Relaxed point defects in Nd3La5O12 (P3m1)

Each is one defect in a periodic cell, named by the atoms that it adds and removes. Nearby atoms may have rearranged, and its site needn't be the most stable one. Unless it was free, the lattice is the bulk crystal's, which may come from another functional.

One O vacancy (La15Nd9O35, charge +2), loosely relaxed in r2SCAN:
59
Lattice="7.8087 0 -6.0865 -3.9043 6.7625 -6.0865 3.9043 6.7625 6.0865" pbc="T T T"
O 3.873 9.183 -8.471
O 1.982 5.661 -8.225
O 5.826 5.655 -8.241
La 5.734 7.95 -7.684
La 3.877 4.517 -7.589
La 1.946 7.943 -7.599
O 0.029 6.742 -6.099
O 3.982 6.875 -6.061
O 5.793 10.187 -6.116
O 7.834 6.481 -5.855
O 6.088 3.544 -5.849
Nd 7.751 2.103 -4.718
Nd 5.756 5.759 -4.715
La 3.904 2.295 -4.601
Nd 1.896 5.663 -4.551
La -0.035 8.996 -4.602
La 7.845 8.996 -4.602
Nd -1.947 5.573 -4.55
Nd 3.9 9.026 -4.511
Nd 5.853 12.389 -4.51
O 3.865 4.567 -4.01
O -1.985 7.826 -4.012
O 5.79 1.097 -3.932
O 0.001 4.508 -3.945
O 1.942 7.91 -3.933
O 5.866 7.962 -3.931
O 3.904 11.272 -3.915
O 7.799 11.251 -3.932
O 9.63 5.53 -2.385
O 6.011 5.578 -2.38
O 0.004 2.218 -2.153
O 1.981 5.657 -2.155
O 3.876 2.316 -2.118
O -0.037 8.957 -2.116
O 3.915 8.979 -2.139
O 7.879 9.015 -2.118
O 1.911 12.41 -2.135
La 4.009 4.586 -1.593
La 9.775 7.759 -1.596
La 1.963 1.099 -1.5
La 1.976 7.914 -1.504
La 5.909 7.868 -1.511
La -0.05 11.236 -1.511
La -0.001 4.507 -1.442
La 3.904 11.274 -1.446
La 7.809 4.508 -1.237
O 5.923 3.413 -0.034
O 3.963 6.642 0.027
O 7.803 6.687 -0.031
O 11.576 6.771 0.024
O 5.825 10.13 -0.018
O 1.96 10.177 -0.015
O 1.703 3.497 0.23
Nd 2.109 5.662 1.369
Nd 3.959 9.051 1.537
Nd 5.866 5.634 1.577
O 2.025 7.894 2.074
O 3.961 4.464 2.156
O 5.88 7.888 2.157

One O vacancy (La15Nd9O35), relaxed in r2SCAN:
59
Lattice="7.8087 0 -6.0865 -3.9043 6.7625 -6.0865 3.9043 6.7625 6.0865" pbc="T T T"
O 1.946 5.641 -8.268
O 5.821 5.663 -8.294
O 3.876 9.008 -8.247
La 3.893 4.537 -7.569
La 1.937 7.881 -7.558
La 5.828 7.896 -7.565
O 1.911 3.41 -6.067
O 5.895 3.41 -6.092
O -0.007 6.714 -6.1
O 7.786 6.714 -6.07
O 3.902 6.762 -6.123
O 2.007 10.188 -6.067
O 5.813 10.172 -6.095
La 3.887 2.256 -4.591
Nd 1.951 5.619 -4.562
Nd 5.901 5.638 -4.575
Nd -1.968 5.657 -4.577
La 0.029 8.995 -4.552
Nd 3.909 9.026 -4.559
La 7.81 9.031 -4.583
Nd 5.833 12.392 -4.56
Nd 7.766 2.249 -4.524
O -0.02 4.53 -3.967
O 3.927 4.533 -3.983
O -1.97 7.911 -3.955
O 1.988 7.863 -3.955
O 5.851 7.891 -3.967
O 7.798 11.29 -3.963
O 5.83 1.111 -3.948
O 7.836 4.498 -3.935
O 3.905 11.263 -3.941
O 0.023 2.27 -2.194
O 1.956 5.614 -2.194
O 5.889 5.659 -2.205
O 9.774 5.666 -2.161
O 3.907 9.007 -2.185
O 1.938 12.363 -2.207
O 3.878 2.273 -2.144
O 0.012 8.997 -2.125
O 7.812 9.028 -2.138
La 1.94 1.067 -1.529
La -0.051 4.541 -1.52
La 7.825 4.514 -1.461
La 3.952 4.556 -1.532
La 1.98 7.864 -1.474
La 5.853 7.891 -1.482
La 9.788 7.91 -1.471
La -0.009 11.272 -1.48
La 3.899 11.263 -1.468
O 7.814 6.713 0.008
O 3.911 6.781 -0.046
O 1.988 10.168 0
O 0.004 13.51 -0.015
Nd 5.858 5.601 1.514
Nd 3.908 9.046 1.524
Nd 1.941 5.675 1.566
O 3.881 4.507 2.131
O 1.97 7.922 2.138
O 5.838 7.864 2.101

One O vacancy (La15Nd9O35, charge +1, atomic moments summing to 0.3 μB), relaxed in r2SCAN:
59
Lattice="7.8087 0 -6.0865 -3.9043 6.7625 -6.0865 3.9043 6.7625 6.0865" pbc="T T T"
O 1.938 5.634 -8.263
O 5.824 5.684 -8.303
O 3.862 9.003 -8.276
La 3.892 4.547 -7.574
La 5.824 7.919 -7.581
La 1.929 7.871 -7.544
O 5.893 3.412 -6.095
O -0.017 6.696 -6.1
O 3.914 6.771 -6.123
O 2.009 10.172 -6.082
O 5.821 10.163 -6.135
O 1.905 3.408 -6.016
La 3.862 2.26 -4.575
Nd 5.913 5.64 -4.591
Nd -1.974 5.657 -4.589
La 0.069 8.958 -4.554
Nd 3.919 9.003 -4.557
La 7.821 9.042 -4.579
Nd 5.82 12.39 -4.554
Nd 7.713 2.221 -4.522
Nd 1.954 5.588 -4.544
O 3.946 4.532 -3.962
O 7.881 4.482 -4.017
O -1.981 7.945 -4.025
O 5.869 7.889 -3.971
O 7.791 11.299 -3.964
O 5.804 1.111 -3.931
O -0.03 4.538 -3.932
O 1.991 7.838 -3.944
O 3.904 11.244 -3.948
O 5.916 5.643 -2.228
O 9.779 5.676 -2.186
O 0.023 8.988 -2.158
O 3.917 8.99 -2.182
O 1.921 12.342 -2.222
O 0.055 2.293 -2.138
O 3.842 2.279 -2.091
O 1.968 5.573 -2.146
O 7.812 9.038 -2.131
La 1.932 1.013 -1.532
La 7.847 4.504 -1.482
La -0.08 4.571 -1.519
La 4.004 4.564 -1.533
La 1.988 7.854 -1.464
La 5.868 7.881 -1.491
La 9.787 7.919 -1.458
La 3.893 11.245 -1.477
La -0.024 11.253 -1.497
O 0.01 6.732 0.008
O 7.802 6.701 0.005
O 3.92 6.756 -0.042
O 11.698 6.753 -0.017
O 1.988 10.171 0.005
Nd 5.861 5.587 1.495
Nd 3.931 9.064 1.546
Nd 1.962 5.734 1.567
O 3.854 4.479 2.06
O 5.834 7.844 2.13
O 1.991 7.939 2.161

One O vacancy (La15Nd9O35, charge -2, atomic moments summing to 1 μB), loosely relaxed in r2SCAN:
59
Lattice="7.8087 0 -6.0865 -3.9043 6.7625 -6.0865 3.9043 6.7625 6.0865" pbc="T T T"
O 1.964 5.637 -8.251
O 5.832 5.586 -8.3
O 3.888 9.009 -8.256
La 3.896 4.516 -7.564
La 5.834 7.837 -7.598
La 1.969 7.864 -7.485
O 4 6.669 -6.171
O 5.887 3.381 -6.079
O -0.046 6.657 -6.092
O 7.762 6.676 -6.107
O 5.783 10.252 -6.065
La 3.907 2.246 -4.555
Nd 7.782 2.276 -4.554
Nd -1.865 5.648 -4.558
Nd 5.843 5.639 -4.572
La 7.791 9.038 -4.613
Nd 1.919 5.67 -4.534
La 0.072 8.97 -4.527
Nd 3.867 9.073 -4.535
Nd 5.862 12.41 -4.55
O 0.023 4.437 -3.963
O 3.904 4.507 -3.955
O -2.01 7.907 -3.991
O 5.848 7.891 -3.989
O 7.823 11.294 -3.985
O 5.86 1.132 -3.937
O 7.798 4.513 -3.944
O 3.943 11.322 -3.91
O -0.005 2.241 -2.211
O 5.862 5.639 -2.207
O 2.03 5.654 -2.176
O 9.757 5.66 -2.216
O 3.931 8.95 -2.185
O 7.812 9.015 -2.191
O 1.93 12.451 -2.155
O 3.922 2.251 -2.103
O -0.09 9.063 -2.056
La 0.024 4.534 -1.518
La 3.925 4.53 -1.459
La 7.821 4.51 -1.46
La 1.921 7.915 -1.49
La 5.851 7.871 -1.493
La 9.774 7.89 -1.497
La 3.879 11.243 -1.482
La 0.004 11.3 -1.498
La 1.94 1.15 -1.445
O 1.849 3.458 -0.056
O 5.929 3.502 -0.002
O 3.984 6.729 0.019
O 7.847 6.732 -0.01
O 11.66 6.82 -0.041
O 5.796 10.075 -0.045
O 2.005 10.2 -0.017
Nd 1.926 5.624 1.502
Nd 3.926 8.982 1.503
Nd 5.847 5.572 1.563
O 3.845 4.526 2.127
O 1.947 7.885 2.086
O 5.867 7.873 2.157

One O vacancy (La15Nd9O35, charge -4, atomic moments summing to 1 μB), loosely relaxed in r2SCAN:
59
Lattice="7.8087 0 -6.0865 -3.9043 6.7625 -6.0865 3.9043 6.7625 6.0865" pbc="T T T"
O 5.766 5.532 -8.269
O 1.95 5.636 -8.214
O 3.908 9.006 -8.24
La 5.891 7.79 -7.632
La 3.864 4.475 -7.54
La 1.975 7.875 -7.471
O 5.834 3.328 -6.091
O -0.066 6.705 -6.073
O 3.971 6.679 -6.12
O 7.71 6.653 -6.102
O 5.866 10.378 -6.089
La 7.817 9.08 -4.666
La 3.895 2.237 -4.561
Nd 7.767 2.284 -4.557
Nd 5.797 5.685 -4.567
Nd -1.804 5.647 -4.524
Nd 1.946 5.81 -4.467
La 0.063 8.933 -4.501
Nd 3.801 9.007 -4.504
Nd 5.858 12.402 -4.536
O 0.083 4.4 -4.006
O 7.78 4.51 -3.957
O -2.053 7.91 -3.988
O 5.888 7.949 -4.03
O 7.815 11.312 -3.961
O 5.854 1.124 -3.909
O 3.908 4.46 -3.949
O 3.941 11.318 -3.902
O -0.019 2.23 -2.25
O 9.744 5.675 -2.271
O 5.928 5.623 -2.22
O 7.827 9.005 -2.241
O 1.936 12.478 -2.156
O 3.917 2.247 -2.088
O 3.934 9.04 -2.124
O 2.029 5.542 -2.036
O -0.099 9.118 -2
La 0.012 4.552 -1.552
La 1.919 7.872 -1.552
La 3.976 4.545 -1.48
La 7.855 4.499 -1.452
La 5.831 7.873 -1.544
La 9.766 7.893 -1.526
La 0.001 11.334 -1.503
La 3.858 11.259 -1.465
La 1.926 1.178 -1.43
O 11.624 6.851 -0.068
O 5.856 9.938 -0.086
O 1.769 3.385 -0.013
O 5.95 3.513 -0.014
O 4.067 6.698 0.006
O 7.878 6.722 -0.011
O 1.998 10.298 0.02
Nd 1.896 5.604 1.458
Nd 3.945 8.967 1.463
Nd 5.845 5.562 1.562
O 1.958 7.874 2.023
O 3.833 4.538 2.109
O 5.868 7.86 2.173

One O vacancy (La15Nd9O35, charge -3, atomic moments summing to 1.5 μB), loosely relaxed in r2SCAN:
59
Lattice="7.8087 0 -6.0865 -3.9043 6.7625 -6.0865 3.9043 6.7625 6.0865" pbc="T T T"
O 5.814 5.592 -8.278
O 1.962 5.648 -8.236
O 3.895 9.007 -8.235
La 5.856 7.842 -7.581
La 3.886 4.5 -7.547
La 1.957 7.883 -7.484
O 5.876 3.35 -6.108
O -0.094 6.698 -6.103
O 3.985 6.684 -6.12
O 7.718 6.671 -6.084
O 5.897 10.297 -6.129
La 3.898 2.236 -4.571
La 7.814 9.057 -4.633
Nd 7.79 2.278 -4.545
Nd -1.864 5.645 -4.545
Nd 1.963 5.745 -4.494
Nd 5.805 5.687 -4.546
La 0.055 8.966 -4.529
Nd 3.793 8.985 -4.501
Nd 5.864 12.4 -4.547
O 0.031 4.447 -3.97
O 3.909 4.462 -3.952
O -2.017 7.9 -3.953
O 5.885 7.944 -3.989
O 7.822 11.305 -3.954
O 5.865 1.123 -3.937
O 7.784 4.509 -3.943
O 3.95 11.305 -3.93
O -0.011 2.232 -2.236
O 5.91 5.628 -2.193
O 9.756 5.662 -2.247
O 7.832 9.013 -2.2
O 1.932 12.454 -2.185
O 3.91 2.252 -2.115
O 1.96 5.574 -2.092
O -0.065 9.047 -2.075
O 3.943 9.046 -2.111
La 1.934 1.149 -1.454
La -0.009 4.512 -1.505
La 3.936 4.555 -1.49
La 1.962 7.883 -1.518
La 5.833 7.879 -1.522
La 9.775 7.883 -1.507
La 0.006 11.291 -1.518
La 3.873 11.274 -1.479
La 7.842 4.503 -1.445
O 5.851 10.035 -0.051
O 1.805 3.39 -0.016
O 5.913 3.504 -0.02
O 3.984 6.726 -0.026
O 7.878 6.713 -0.011
O 11.673 6.815 -0.047
O 1.988 10.264 0.008
Nd 1.899 5.622 1.481
Nd 5.853 5.553 1.546
Nd 3.937 9.001 1.482
O 3.834 4.533 2.094
O 1.964 7.883 2.062
O 5.859 7.859 2.134

One O vacancy (La15Nd9O35, charge -1, atomic moments summing to 0.5 μB), relaxed in r2SCAN:
59
Lattice="7.8087 0 -6.0865 -3.9043 6.7625 -6.0865 3.9043 6.7625 6.0865" pbc="T T T"
O 5.86 5.626 -8.307
O 1.966 5.65 -8.265
O 3.879 9.003 -8.251
La 3.911 4.531 -7.578
La 5.815 7.864 -7.561
La 1.953 7.873 -7.49
O 5.923 3.404 -6.082
O -0.063 6.668 -6.114
O 3.981 6.681 -6.148
O 7.778 6.688 -6.068
O 5.817 10.168 -6.103
La 3.911 2.236 -4.565
Nd -1.932 5.644 -4.582
Nd 1.944 5.56 -4.578
Nd 5.861 5.634 -4.558
La 7.781 9.018 -4.58
La 0.028 9.053 -4.553
Nd 5.873 12.417 -4.558
Nd 7.798 2.271 -4.539
Nd 3.872 9.063 -4.524
O 3.914 4.506 -3.951
O -1.97 7.894 -3.98
O 5.843 7.879 -3.953
O 7.818 11.281 -3.976
O 5.87 1.132 -3.948
O -0.009 4.496 -3.949
O 7.805 4.504 -3.922
O 3.96 11.314 -3.948
O 1.951 5.715 -2.257
O 0.007 2.256 -2.192
O 5.854 5.637 -2.182
O 9.764 5.648 -2.185
O 3.951 8.957 -2.181
O 1.927 12.442 -2.177
O 3.913 2.258 -2.128
O -0.052 8.962 -2.147
O 7.815 9.017 -2.148
La 1.951 1.127 -1.464
La 0.008 4.526 -1.49
La 3.891 4.547 -1.483
La 7.815 4.505 -1.451
La 5.857 7.868 -1.472
La 9.783 7.884 -1.481
La 0.012 11.258 -1.521
La 3.882 11.259 -1.505
La 1.97 7.939 -1.435
O 1.914 3.479 -0.036
O 5.877 3.469 -0.001
O 7.848 6.722 -0.003
O 3.9 6.76 -0.022
O 1.989 10.169 -0.023
O 5.804 10.166 -0.001
Nd 1.914 5.647 1.525
Nd 3.917 9.014 1.53
Nd 5.858 5.563 1.552
O 3.839 4.546 2.126
O 1.956 7.9 2.126
O 5.855 7.872 2.12
O 3.895 6.778 6.068
